Relaxed structures from a DFT study of these cases:
- the reaction Hf(Me2amd)2* + F* + H(Me2amd)(g) → Hf(Me2amd)3* + HF(g) (Me2amd = N,N'-dimethylacetamidinate) at a top Hf atom (originally bonded to already come out onto the surface, 6.3 Å from its site, and has 6 F) on fluorinated monoclinic HfO2(-111), with 18.3 F per nm²
- the reaction Hf(Me2amd)3* + F* → Hf vacancy + HfF(Me2amd)3(g) (Me2amd = N,N'-dimethylacetamidinate) at a top Hf atom (originally bonded to already come out onto the surface, 6.3 Å from its site, and has 6 F) on fluorinated monoclinic HfO2(-111), with 18.3 F per nm²
- the reaction Hf* + 4 F* → Hf vacancy + HfF4(g) at a top Hf atom (originally bonded to already come out onto the surface, 6.3 Å from its site, and has 6 F) on fluorinated monoclinic HfO2(-111), with 18.3 F per nm²
- the reaction Hf* + 4 F* + 3 H(Me2amd)(g) → Hf vacancy + HfF(Me2amd)3(g) + 3 HF(g) (Me2amd = N,N'-dimethylacetamidinate) at a top Hf atom (originally bonded to already come out onto the surface, 6.3 Å from its site, and has 6 F) on fluorinated monoclinic HfO2(-111), with 18.3 F per nm²
- a top Hf atom (originally bonded to already come out onto the surface, 6.3 Å from its site, and has 6 F) carrying 2 Me2amd (the surface has 2 F fewer; Me2amd = N,N'-dimethylacetamidinate) on fluorinated monoclinic HfO2(-111), with 18.3 F per nm²
- a top Hf atom (originally bonded to already come out onto the surface, 6.3 Å from its site, and has 6 F) carrying 3 Me2amd (the surface has 3 F fewer; Me2amd = N,N'-dimethylacetamidinate) on fluorinated monoclinic HfO2(-111), with 18.3 F per nm²

They can include metastable forms and reference structures, such as a clean host or a free molecule. Learned potentials proposed many of the starting structures, and made any amorphous part.

A slab (C12F45H27Hf36N6O48), relaxed in r2SCAN+rVV10 with the first 48 atoms held:
174
Lattice="11.8704 0 0 -4.9449 11.0328 0 0 0 30" pbc="T T F"
F 9.338 1.95 6.002
F 3.736 5.632 6
F -1.868 9.308 6
F 6.496 1.331 6.55
F 0.893 5.012 6.549
F 7.156 8.689 6.55
F 2.478 2.904 6.79
F 8.741 6.584 6.793
F 3.136 10.257 6.793
F -0.059 2.375 6.91
F 6.208 6.051 6.912
F 0.603 9.726 6.913
F 7.902 3.656 7.112
F 2.297 7.333 7.113
F -3.308 11.009 7.113
F 10.588 0.273 7.436
F 4.982 3.952 7.436
F -0.624 7.63 7.437
O 4.238 0.622 7.831
Hf 9.644 2.478 7.787
O -1.368 4.301 7.831
Hf 4.039 6.155 7.787
O 4.898 7.978 7.832
Hf -1.566 9.832 7.787
Hf 6.326 0.195 8.047
Hf 0.721 3.875 8.045
Hf 6.986 7.552 8.046
Hf 3.796 2.488 8.232
Hf -1.809 6.166 8.234
Hf 4.457 9.844 8.233
F 8.348 0.873 8.5
F 2.743 4.551 8.499
F -2.862 8.229 8.502
Hf 0.484 0.349 8.714
Hf 6.749 4.027 8.713
Hf 1.143 7.705 8.713
F 1.806 2.053 8.871
O 5.873 2.157 8.941
F 8.072 5.729 8.873
O 0.267 5.835 8.941
F 2.467 9.407 8.875
O 6.533 9.512 8.942
O -0.677 2.062 9.205
O 5.588 5.74 9.205
O -0.017 9.419 9.206
O 8.494 3.226 9.455
O 2.889 6.904 9.455
O -2.716 10.583 9.456
O 3.803 2.955 10.161
O -1.798 6.546 10.18
O 4.469 10.282 10.169
O 6.562 0.154 10.434
O 0.978 3.864 10.485
O 7.294 7.559 10.508
O 0.235 0.248 10.787
O 6.471 3.961 10.814
O 0.888 7.641 10.813
Hf 5.476 1.972 11.092
Hf -0.102 5.627 11.111
Hf 6.136 9.336 11.101
O 4.168 0.413 11.228
O 4.869 7.777 11.184
Hf -0.331 2.249 11.299
Hf 6.008 5.994 11.312
Hf 0.386 9.675 11.277
O 9.604 1.675 11.458
O -1.344 4.036 11.514
Hf 2.943 7.181 11.481
Hf -2.687 10.86 11.479
Hf 8.488 3.441 11.56
O 4.073 5.375 11.63
O -1.581 9.071 11.592
Hf 8.329 0.154 11.723
Hf 2.763 3.804 11.717
Hf -2.83 7.448 11.722
O 1.715 1.938 12.05
O 2.469 9.24 12.036
O 7.203 1.884 12.149
O 8.082 5.501 12.05
O 1.665 5.627 12.286
O -3.97 9.319 12.349
O -1.139 6.544 12.609
O 5.117 10.224 12.641
O 4.35 2.704 12.671
O 6.161 6.571 13.296
O 0.605 10.255 13.285
O -0.424 1.48 13.378
O 3.319 7.427 13.559
O 2.539 0.014 13.692
O 8.591 3.504 13.691
F 6.121 4.099 13.73
O 2.392 3.748 13.9
O -3.151 7.33 13.878
F 0.796 7.65 13.868
O 8.179 0.233 13.968
Hf 2.267 9.226 14.132
Hf 1.399 1.841 14.15
Hf 7.748 5.404 14.159
Hf 10.33 0.039 14.495
F 0.106 5.245 14.455
F 6.385 8.957 14.541
Hf -3.387 9.286 14.474
Hf 4.386 3.49 14.609
Hf 2.074 5.845 14.57
Hf -1.135 6.949 14.614
O -1.384 8.983 14.72
F 5.807 1.593 14.825
O 4.103 5.441 14.85
Hf -0.592 10.859 14.824
Hf 5.01 7.262 14.882
Hf 7.918 2.149 15.043
F 4.123 9.261 15.069
F 0.6 0.066 15.157
F 3.32 1.726 15.206
F -2.39 5.509 15.339
O 9.694 1.601 15.601
F 0.709 2.675 15.712
F 6.786 6.408 15.669
F 2.324 7.652 15.684
F 1.156 10.015 15.664
F 7.4 4.017 15.756
F 1.95 5.109 16.323
F -0.242 7.038 16.32
F -3.56 8.785 16.315
F 4.77 3.312 16.485
F 5.611 10.509 16.484
F -1.064 10.792 16.685
F 4.826 7.401 16.782
N 7.632 2.015 17.361
N 2.996 10.834 17.548
H 9.504 4.838 17.569
H 3.442 8.809 17.735
H 1.71 9.156 17.71
C 7.16 0.809 17.829
Hf 9.829 1.03 17.793
H -0.66 5.135 17.788
H 2.105 1.066 17.863
H 6.201 3.501 17.935
H 7.885 3.988 18.032
H -3.815 10.636 17.972
N -1.268 3.134 18.065
H 1.482 4.09 18.069
C 2.679 9.508 18.064
N 0.037 1.351 18.164
C 7.201 3.164 18.188
C -1.505 4.557 18.169
H 6.257 8.808 18.234
C 1.252 0.609 18.374
H 5.235 1.512 18.446
C -0.063 2.667 18.363
H 0.505 10.785 18.527
C 5.937 0.713 18.675
C 1.052 3.508 18.886
H 7.238 2.888 19.242
H -1.7 4.881 19.202
C 5.904 9.061 19.231
H 2.667 9.52 19.158
N 5.256 10.349 19.186
H 1.836 2.895 19.326
H 1.512 0.511 19.438
H 5.214 8.265 19.537
H 0.681 4.214 19.631
H 6.229 0.79 19.728
N 9.332 1.194 19.941
H 6.765 9.055 19.91
C 9.884 0.009 20.253
H 9.07 3.186 20.448
C 9.206 2.226 20.943
H 8.344 2.07 21.606
H 10.099 2.312 21.574
H 5.203 9.514 21.729
C 5.208 10.6 21.659
H 6.195 10.949 21.977
H 4.473 11.013 22.348

A slab (C12F45H27Hf36N6O48), relaxed in r2SCAN+rVV10 with the first 48 atoms held:
174
Lattice="11.8704 0 0 -4.9449 11.0328 0 0 0 30" pbc="T T F"
F 9.338 1.95 6.002
F 3.736 5.632 6
F -1.868 9.308 6
F 6.496 1.331 6.55
F 0.893 5.012 6.549
F 7.156 8.689 6.55
F 2.478 2.904 6.79
F 8.741 6.584 6.793
F 3.136 10.257 6.793
F -0.059 2.375 6.91
F 6.208 6.051 6.912
F 0.603 9.726 6.913
F 7.902 3.656 7.112
F 2.297 7.333 7.113
F -3.308 11.009 7.113
F 10.588 0.273 7.436
F 4.982 3.952 7.436
F -0.624 7.63 7.437
O 4.238 0.622 7.831
Hf 9.644 2.478 7.787
O -1.368 4.301 7.831
Hf 4.039 6.155 7.787
O 4.898 7.978 7.832
Hf -1.566 9.832 7.787
Hf 6.326 0.195 8.047
Hf 0.721 3.875 8.045
Hf 6.986 7.552 8.046
Hf 3.796 2.488 8.232
Hf -1.809 6.166 8.234
Hf 4.457 9.844 8.233
F 8.348 0.873 8.5
F 2.743 4.551 8.499
F -2.862 8.229 8.502
Hf 0.484 0.349 8.714
Hf 6.749 4.027 8.713
Hf 1.143 7.705 8.713
F 1.806 2.053 8.871
O 5.873 2.157 8.941
F 8.072 5.729 8.873
O 0.267 5.835 8.941
F 2.467 9.407 8.875
O 6.533 9.512 8.942
O -0.677 2.062 9.205
O 5.588 5.74 9.205
O -0.017 9.419 9.206
O 8.494 3.226 9.455
O 2.889 6.904 9.455
O -2.716 10.583 9.456
O 3.794 2.897 10.194
O -1.789 6.546 10.167
O 4.461 10.267 10.168
O 6.561 0.19 10.481
O 0.975 3.837 10.515
O 7.26 7.585 10.461
O 0.233 0.247 10.776
O 6.474 3.936 10.816
O 0.868 7.611 10.819
Hf 5.46 1.998 11.132
Hf -0.08 5.61 11.105
Hf 6.126 9.347 11.112
Hf -0.323 2.227 11.318
Hf 5.969 5.999 11.266
O 4.87 7.777 11.27
Hf 0.384 9.664 11.31
O 4.186 0.432 11.374
O 9.564 1.693 11.473
Hf 8.513 3.492 11.513
O -1.359 4.042 11.491
O 4.028 5.358 11.491
Hf 2.918 7.134 11.507
Hf -2.693 10.851 11.495
O -1.583 9.07 11.562
Hf 8.338 0.097 11.714
Hf -2.851 7.472 11.656
Hf 2.769 3.797 11.79
O 8.029 5.595 11.938
O 1.804 1.877 12.05
O 2.446 9.202 12.017
O 7.193 1.877 12.309
O 1.653 5.575 12.307
O -3.981 9.3 12.329
O -1.171 6.541 12.59
O 5.116 10.254 12.643
O 4.504 2.927 12.753
O -0.344 1.404 13.27
O 5.942 6.189 13.33
O 0.501 10.019 13.349
O 8.398 3.73 13.565
O 3.282 7.341 13.56
O -3.205 7.283 13.803
O -2.473 10.927 13.808
O 8.013 0.023 13.883
O 2.311 3.63 13.944
F 0.796 7.507 13.915
Hf 7.669 5.489 14.067
Hf 2.249 9.108 14.138
Hf 1.371 1.75 14.174
F -0.005 5.011 14.272
Hf 10.182 0.153 14.518
Hf 7.648 2.015 14.464
F 6.37 8.583 14.451
Hf -3.494 9.186 14.518
F 5.504 1.379 14.641
Hf -1.17 6.806 14.556
O 9.523 1.897 14.797
Hf 4.276 3.364 14.818
F 6.348 3.788 14.804
Hf 1.894 5.701 14.763
O -1.474 8.791 14.845
O 3.962 5.311 14.971
Hf 4.877 7.131 14.981
F 4.157 9.187 15.038
Hf -0.643 10.668 14.95
F -4.615 10.9 15.173
F 3.192 1.617 15.346
F 9.373 5.518 15.404
F 0.504 2.45 15.704
F 6.7 6.208 15.699
F 1.139 9.807 15.722
F 2.503 7.468 15.756
F 0.131 6.623 16.06
F 7.419 1.435 16.346
F 1.875 4.719 16.39
F -3.684 8.699 16.352
F 4.812 11.01 16.498
F 4.704 3.146 16.667
F -1.104 10.64 16.8
F 4.886 7.393 16.864
H 8.214 5.309 17.549
H 6.887 4.16 17.713
N 8.761 3.296 17.922
H -0.193 4.766 17.886
H 6.285 9.476 17.876
N 10.666 2.204 18.044
H 1.715 8.46 18.028
H 0.53 1.067 18.06
H 0.82 2.805 18.145
C 10.077 3.384 18.148
C 7.875 4.424 18.092
H 3.466 8.616 18.086
Hf 8.747 1.088 18.233
N 2.47 10.4 18.428
C 0.155 2.003 18.476
C -1.066 4.633 18.528
H -1.698 5.515 18.459
C 2.542 8.963 18.541
C 6.401 0.056 18.964
N 6.603 1.362 18.953
H 4.709 2.301 18.988
C 6.198 9.612 18.951
H 7.755 4.719 19.144
H 0.054 9.474 19.094
N 5.27 10.682 19.216
H 7.203 9.823 19.338
H 5.864 8.653 19.364
H 4.318 0.032 19.465
H 0.223 1.926 19.572
C 5.641 2.251 19.56
H 6.047 3.259 19.593
H -0.698 4.547 19.554
H 2.539 8.629 19.588
C 0.253 10.433 19.567
C 9.952 0.11 20.413
N 9.116 1.16 20.366
H 5.397 1.96 20.591
H 0.424 10.256 20.634
H 8.014 2.652 21.28
C 8.509 1.718 21.544
H 6.176 9.727 21.529
C 5.541 10.592 21.699
H 7.745 1.058 21.981
H 11.061 0.323 22.228
H 9.244 1.94 22.327
H 4.717 10.303 22.356

A slab (C12F45H27Hf36N6O48), relaxed in r2SCAN+rVV10 with the first 48 atoms held:
174
Lattice="11.8704 0 0 -4.9449 11.0328 0 0 0 30" pbc="T T F"
F 9.338 1.95 6.002
F 3.736 5.632 6
F -1.868 9.308 6
F 6.496 1.331 6.55
F 0.893 5.012 6.549
F 7.156 8.689 6.55
F 2.478 2.904 6.79
F 8.741 6.584 6.793
F 3.136 10.257 6.793
F -0.059 2.375 6.91
F 6.208 6.051 6.912
F 0.603 9.726 6.913
F 7.902 3.656 7.112
F 2.297 7.333 7.113
F -3.308 11.009 7.113
F 10.588 0.273 7.436
F 4.982 3.952 7.436
F -0.624 7.63 7.437
O 4.238 0.622 7.831
Hf 9.644 2.478 7.787
O -1.368 4.301 7.831
Hf 4.039 6.155 7.787
O 4.898 7.978 7.832
Hf -1.566 9.832 7.787
Hf 6.326 0.195 8.047
Hf 0.721 3.875 8.045
Hf 6.986 7.552 8.046
Hf 3.796 2.488 8.232
Hf -1.809 6.166 8.234
Hf 4.457 9.844 8.233
F 8.348 0.873 8.5
F 2.743 4.551 8.499
F -2.862 8.229 8.502
Hf 0.484 0.349 8.714
Hf 6.749 4.027 8.713
Hf 1.143 7.705 8.713
F 1.806 2.053 8.871
O 5.873 2.157 8.941
F 8.072 5.729 8.873
O 0.267 5.835 8.941
F 2.467 9.407 8.875
O 6.533 9.512 8.942
O -0.677 2.062 9.205
O 5.588 5.74 9.205
O -0.017 9.419 9.206
O 8.494 3.226 9.455
O 2.889 6.904 9.455
O -2.716 10.583 9.456
O 4.473 10.272 10.149
O 3.797 2.933 10.175
O -1.801 6.542 10.18
O 6.544 0.204 10.462
O 0.983 3.855 10.475
O 7.291 7.565 10.487
O 0.228 0.233 10.785
O 6.465 3.947 10.817
O 0.867 7.614 10.815
Hf 5.46 1.996 11.106
Hf -0.075 5.626 11.087
Hf 6.162 9.313 11.074
O 4.876 7.769 11.192
O 4.171 0.427 11.312
Hf -0.327 2.235 11.297
Hf 5.988 5.994 11.325
Hf 0.344 9.667 11.324
O -1.336 4.041 11.444
O 9.577 1.683 11.486
Hf 8.515 3.509 11.511
Hf 2.935 7.155 11.507
Hf -2.702 10.845 11.523
Hf 8.301 0.129 11.642
O 4.053 5.366 11.589
O -1.603 9.056 11.575
Hf 2.727 3.809 11.741
Hf -2.864 7.448 11.724
O 1.732 1.914 12.043
O 8.043 5.545 12.01
O 2.397 9.23 11.981
O 7.198 1.933 12.288
O 1.671 5.594 12.304
O -3.991 9.285 12.389
O -1.13 6.543 12.595
O 5.077 10.205 12.562
O 4.354 2.826 12.674
O -0.374 1.395 13.309
O 6.083 6.377 13.362
O 0.46 10.05 13.39
O 3.429 7.544 13.536
O 8.69 3.659 13.551
O -2.439 10.995 13.713
O 8.031 0.054 13.766
O -3.156 7.26 13.869
F 0.899 7.482 13.949
O 2.309 3.617 13.96
F 6.201 3.862 13.96
Hf 2.274 9.198 14.087
Hf 1.39 1.719 14.182
Hf 7.752 5.369 14.208
Hf 10.248 0.015 14.335
F 0.022 4.972 14.287
F 5.516 1.391 14.488
Hf 7.758 2.095 14.497
Hf -1.108 6.815 14.543
F 6.31 8.744 14.514
Hf 4.332 3.346 14.63
Hf -3.424 9.186 14.648
Hf 1.903 5.637 14.841
O 3.991 5.294 14.915
O -1.354 8.773 14.859
Hf 4.91 7.148 14.965
Hf -0.648 10.706 15.092
O 9.505 1.568 15.155
F -4.689 10.871 15.212
F 4.105 9.423 15.264
F 3.278 1.691 15.378
F -2.402 5.576 15.489
F 6.582 6.04 15.73
F 1.135 9.743 15.734
F 0.624 2.328 15.826
F 7.72 3.757 15.755
F 2.637 7.369 15.776
F 0.223 6.565 16.072
F -2.479 10.471 16.07
F 7.132 1.262 16.286
F 8.13 8.28 16.311
F 5.233 3.066 16.441
F 1.93 4.643 16.455
F 4.983 7.543 16.849
H 10.22 3.575 17.129
N 4.606 0.29 17.403
H 9.212 0.007 17.626
H 10.365 1.34 17.615
H 2.803 1.375 17.69
H 4.072 4.632 17.844
H 7.94 5.58 17.756
H -1.223 8.869 17.797
H 0.406 8.171 17.91
Hf 6.314 1.874 18.127
C 0.365 10.295 18.059
C 3.346 0.561 18.163
C 9.596 0.846 18.213
C 9.946 3.729 18.177
H 2.899 9.013 18.23
H -2.254 10.725 18.206
H 6.301 5.374 18.326
C -0.255 8.952 18.291
H -1.983 4.8 18.357
N 1.555 10.62 18.408
C 8.644 3.051 18.457
C 7.335 5.108 18.532
N 8.505 1.732 18.566
N 7.468 3.67 18.557
H -1.126 3.302 18.784
C 3.865 4.259 18.845
H 2.801 3.999 18.869
C 2.442 9.64 19.005
H 10.073 0.426 19.106
N 4.697 3.109 19.11
H 3.597 0.861 19.181
H -0.398 8.771 19.36
H 4.04 5.086 19.54
H 7.61 5.549 19.5
H 3.24 10.154 19.533
H 1.917 8.987 19.706
N 5.895 1.678 20.265
C 5.104 2.759 20.31
H 7.089 0.272 21.203
C 6.627 1.233 21.422
H 4.071 4.268 21.448
C 4.791 3.467 21.59
H 7.433 1.926 21.701
H 5.708 3.884 22.015
H 5.98 1.098 22.296
H 4.393 2.76 22.319

A slab (C12F45H27Hf36N6O48), relaxed in r2SCAN+rVV10 with the first 48 atoms held:
174
Lattice="11.8704 0 0 -4.9449 11.0328 0 0 0 30" pbc="T T F"
F 9.338 1.95 6.002
F 3.736 5.632 6
F -1.868 9.308 6
F 6.496 1.331 6.55
F 0.893 5.012 6.549
F 7.156 8.689 6.55
F 2.478 2.904 6.79
F 8.741 6.584 6.793
F 3.136 10.257 6.793
F -0.059 2.375 6.91
F 6.208 6.051 6.912
F 0.603 9.726 6.913
F 7.902 3.656 7.112
F 2.297 7.333 7.113
F -3.308 11.009 7.113
F 10.588 0.273 7.436
F 4.982 3.952 7.436
F -0.624 7.63 7.437
O 4.238 0.622 7.831
Hf 9.644 2.478 7.787
O -1.368 4.301 7.831
Hf 4.039 6.155 7.787
O 4.898 7.978 7.832
Hf -1.566 9.832 7.787
Hf 6.326 0.195 8.047
Hf 0.721 3.875 8.045
Hf 6.986 7.552 8.046
Hf 3.796 2.488 8.232
Hf -1.809 6.166 8.234
Hf 4.457 9.844 8.233
F 8.348 0.873 8.5
F 2.743 4.551 8.499
F -2.862 8.229 8.502
Hf 0.484 0.349 8.714
Hf 6.749 4.027 8.713
Hf 1.143 7.705 8.713
F 1.806 2.053 8.871
O 5.873 2.157 8.941
F 8.072 5.729 8.873
O 0.267 5.835 8.941
F 2.467 9.407 8.875
O 6.533 9.512 8.942
O -0.677 2.062 9.205
O 5.588 5.74 9.205
O -0.017 9.419 9.206
O 8.494 3.226 9.455
O 2.889 6.904 9.455
O -2.716 10.583 9.456
O 4.472 10.272 10.149
O 3.797 2.933 10.175
O -1.801 6.542 10.18
O 6.544 0.204 10.462
O 0.984 3.855 10.475
O 7.291 7.565 10.487
O 0.228 0.233 10.785
O 6.465 3.946 10.817
O 0.867 7.614 10.815
Hf 5.46 1.996 11.106
Hf -0.075 5.626 11.087
Hf 6.162 9.313 11.074
O 4.876 7.769 11.192
O 4.172 0.427 11.312
Hf -0.327 2.235 11.296
Hf 5.988 5.994 11.325
Hf 0.344 9.667 11.325
O -1.337 4.041 11.444
O 9.577 1.683 11.486
Hf 8.515 3.509 11.511
Hf 2.935 7.155 11.507
Hf -2.702 10.845 11.523
Hf 8.301 0.128 11.642
O 4.053 5.366 11.588
O -1.603 9.056 11.576
Hf 2.727 3.809 11.74
Hf -2.864 7.449 11.724
O 1.733 1.914 12.043
O 8.043 5.545 12.01
O 2.398 9.23 11.982
O 7.198 1.933 12.289
O 1.67 5.594 12.305
O -3.99 9.285 12.388
O -1.131 6.543 12.595
O 5.077 10.205 12.562
O 4.354 2.827 12.674
O -0.374 1.396 13.31
O 6.083 6.377 13.361
O 0.461 10.05 13.391
O 3.426 7.54 13.537
O 8.69 3.659 13.551
O -2.439 10.996 13.713
O 8.031 0.054 13.768
O -3.156 7.261 13.869
F 0.897 7.484 13.946
O 2.31 3.618 13.958
F 6.201 3.862 13.96
Hf 2.274 9.197 14.088
Hf 1.39 1.72 14.182
Hf 7.752 5.369 14.207
Hf 10.248 0.017 14.335
F 0.023 4.974 14.287
F 5.516 1.392 14.488
Hf 7.758 2.095 14.497
Hf -1.109 6.815 14.543
F 6.311 8.743 14.514
Hf 4.331 3.347 14.629
Hf -3.423 9.187 14.648
Hf 1.905 5.642 14.835
O 3.992 5.295 14.914
O -1.354 8.774 14.859
Hf 4.911 7.149 14.964
Hf -0.648 10.707 15.092
O 9.505 1.568 15.156
F -4.69 10.871 15.212
F 4.108 9.421 15.263
F 3.278 1.693 15.377
F -2.402 5.576 15.488
F 6.583 6.042 15.729
F 1.136 9.746 15.735
F 0.626 2.327 15.828
F 7.721 3.759 15.754
F 2.633 7.376 15.774
F 0.222 6.569 16.071
F -2.48 10.472 16.069
F 7.131 1.265 16.288
F 8.131 8.282 16.311
F 5.234 3.068 16.441
F 1.93 4.649 16.451
F 4.981 7.538 16.85
H 10.224 3.582 17.133
N 4.605 0.29 17.401
H 9.21 0.012 17.631
H 10.363 1.344 17.618
H 2.798 1.37 17.691
H 7.939 5.586 17.747
H -1.216 8.864 17.793
H 4.084 4.658 17.855
H 0.417 8.175 17.909
Hf 6.311 1.882 18.126
C 0.365 10.298 18.059
C 3.345 0.557 18.162
C 9.593 0.852 18.216
C 9.947 3.735 18.181
H -2.252 10.719 18.207
H 6.305 5.388 18.334
C -0.249 8.952 18.289
H 2.875 9.001 18.252
H -1.981 4.805 18.362
N 1.552 10.627 18.415
C 8.644 3.058 18.456
C 7.34 5.117 18.529
N 8.503 1.739 18.567
N 7.468 3.678 18.553
H -1.127 3.305 18.789
C 3.872 4.268 18.849
H 2.806 4.019 18.867
C 2.435 9.649 19.02
H 10.07 0.434 19.111
N 4.69 3.104 19.098
H 3.597 0.86 19.179
H -0.393 8.769 19.357
H 7.627 5.557 19.493
H 3.245 10.163 19.529
H 4.055 5.078 19.563
H 1.911 9.016 19.741
N 5.902 1.699 20.271
C 5.106 2.774 20.303
H 7.257 0.41 21.148
C 6.643 1.264 21.428
C 4.783 3.537 21.549
H 3.751 3.885 21.532
H 5.427 4.419 21.614
H 7.319 2.038 21.813
H 5.987 0.945 22.247
H 4.946 2.934 22.439

A slab (C12F45H27Hf36N6O48), relaxed in r2SCAN+rVV10 with the first 48 atoms held:
174
Lattice="11.8704 0 0 -4.9449 11.0328 0 0 0 30" pbc="T T F"
F 9.338 1.95 6.002
F 3.736 5.632 6
F -1.868 9.308 6
F 6.496 1.331 6.55
F 0.893 5.012 6.549
F 7.156 8.689 6.55
F 2.478 2.904 6.79
F 8.741 6.584 6.793
F 3.136 10.257 6.793
F -0.059 2.375 6.91
F 6.208 6.051 6.912
F 0.603 9.726 6.913
F 7.902 3.656 7.112
F 2.297 7.333 7.113
F -3.308 11.009 7.113
F 10.588 0.273 7.436
F 4.982 3.952 7.436
F -0.624 7.63 7.437
O 4.238 0.622 7.831
Hf 9.644 2.478 7.787
O -1.368 4.301 7.831
Hf 4.039 6.155 7.787
O 4.898 7.978 7.832
Hf -1.566 9.832 7.787
Hf 6.326 0.195 8.047
Hf 0.721 3.875 8.045
Hf 6.986 7.552 8.046
Hf 3.796 2.488 8.232
Hf -1.809 6.166 8.234
Hf 4.457 9.844 8.233
F 8.348 0.873 8.5
F 2.743 4.551 8.499
F -2.862 8.229 8.502
Hf 0.484 0.349 8.714
Hf 6.749 4.027 8.713
Hf 1.143 7.705 8.713
F 1.806 2.053 8.871
O 5.873 2.157 8.941
F 8.072 5.729 8.873
O 0.267 5.835 8.941
F 2.467 9.407 8.875
O 6.533 9.512 8.942
O -0.677 2.062 9.205
O 5.588 5.74 9.205
O -0.017 9.419 9.206
O 8.494 3.226 9.455
O 2.889 6.904 9.455
O -2.716 10.583 9.456
O 3.797 2.894 10.188
O -1.785 6.6 10.166
O 4.473 10.294 10.169
O 6.602 0.184 10.507
O 1.012 3.87 10.51
O 7.259 7.556 10.48
O 0.218 0.275 10.796
O 6.48 3.937 10.818
O 0.882 7.62 10.821
Hf 5.484 1.988 11.122
Hf -0.103 5.654 11.114
Hf 6.138 9.334 11.097
Hf -0.272 2.311 11.239
O 4.859 7.771 11.23
O 4.204 0.417 11.301
O -1.387 4.089 11.258
Hf 5.976 5.994 11.291
Hf 0.395 9.67 11.311
Hf 8.543 3.498 11.516
O 4.027 5.352 11.538
Hf 2.931 7.145 11.494
Hf -2.673 10.855 11.488
O 9.667 1.694 11.611
O -1.565 9.06 11.582
Hf -2.847 7.47 11.707
Hf 8.386 0.099 11.758
Hf 2.789 3.771 11.797
O 8.023 5.55 11.985
O 2.466 9.194 12.042
O 1.754 1.837 12.056
O 7.239 1.896 12.296
O 1.637 5.588 12.335
O -3.965 9.297 12.269
O -1.2 6.511 12.632
O 4.478 2.843 12.707
O 5.115 10.168 12.652
F -0.195 2.697 13.303
O 5.973 6.301 13.339
O 0.506 10.014 13.35
O 8.705 3.682 13.594
O 3.272 7.296 13.585
O -2.326 10.975 13.733
O 8.055 0.02 13.945
O 2.407 3.704 13.943
O -3.25 7.35 13.856
F 0.741 7.51 13.976
Hf 7.67 5.391 14.088
Hf 2.191 9.091 14.149
Hf 1.425 1.761 14.217
O 0.219 0.121 14.283
Hf 7.693 2.114 14.442
Hf -3.52 9.357 14.432
O 6.439 3.793 14.545
F -0.005 5.166 14.458
F 5.65 1.342 14.646
Hf 1.992 5.703 14.572
Hf -1.248 6.878 14.639
F 6.29 8.727 14.575
F 9.766 1.702 14.726
Hf 5.224 10.781 14.677
Hf 4.489 3.396 14.79
O -1.517 8.871 14.885
Hf 4.908 7.086 15.035
Hf -0.622 10.704 14.972
O 3.989 5.311 15.109
F 3.289 1.668 15.233
F 4.026 9.112 15.189
F 9.301 5.543 15.438
F 6.734 6.252 15.713
F 2.384 7.444 15.74
F 1.166 9.849 15.747
F 0.742 2.36 15.877
F 7.677 1.881 16.331
F -0.217 6.891 16.337
F -3.763 9.437 16.316
F 1.592 5.051 16.412
F 4.8 3.074 16.646
H 9.921 3.301 16.573
F 5.411 10.729 16.568
F -1.065 10.793 16.819
F 4.939 7.468 16.895
H 2.534 2.749 17.63
C 10.241 3.356 17.619
H -0.794 2.665 17.726
H 8.006 4.634 17.872
N -1.193 4.682 17.973
H 7.86 6.384 18.112
H 9.417 2.995 18.241
Hf 0.648 5.84 18.342
H 0.008 9.404 18.344
H 1.674 9.955 18.322
H 4.102 4.621 18.373
C -2.026 5.625 18.412
H 1.433 1.72 18.533
C 8.351 5.477 18.468
H -2.415 8.541 18.478
C 2.098 2.589 18.612
N 1.389 7.885 18.646
N 2.822 6.222 18.679
H 3.91 9.197 18.665
N -1.384 6.716 18.802
C 0.98 9.259 18.805
H 4.915 6.076 18.933
C 2.644 7.507 18.92
N 1.398 3.785 19.015
C 4.003 5.482 19.034
H 2.92 2.335 19.29
C -2.083 7.879 19.288
C 3.673 8.461 19.437
H 8.023 5.315 19.5
H 4.594 7.958 19.714
H -2.963 7.617 19.886
H -1.416 8.46 19.925
H 0.9 9.555 19.861
H 3.948 5.1 20.063
C 1.029 4.016 20.25
H 3.281 9.005 20.298
N 0.548 5.262 20.405
H 1.469 2.071 21.051
C 1.107 3.04 21.383
C -0.154 5.676 21.589
H -0.304 6.754 21.553
H -1.147 5.211 21.672
H 0.121 2.913 21.834
H 1.77 3.419 22.164
H 0.401 5.445 22.505
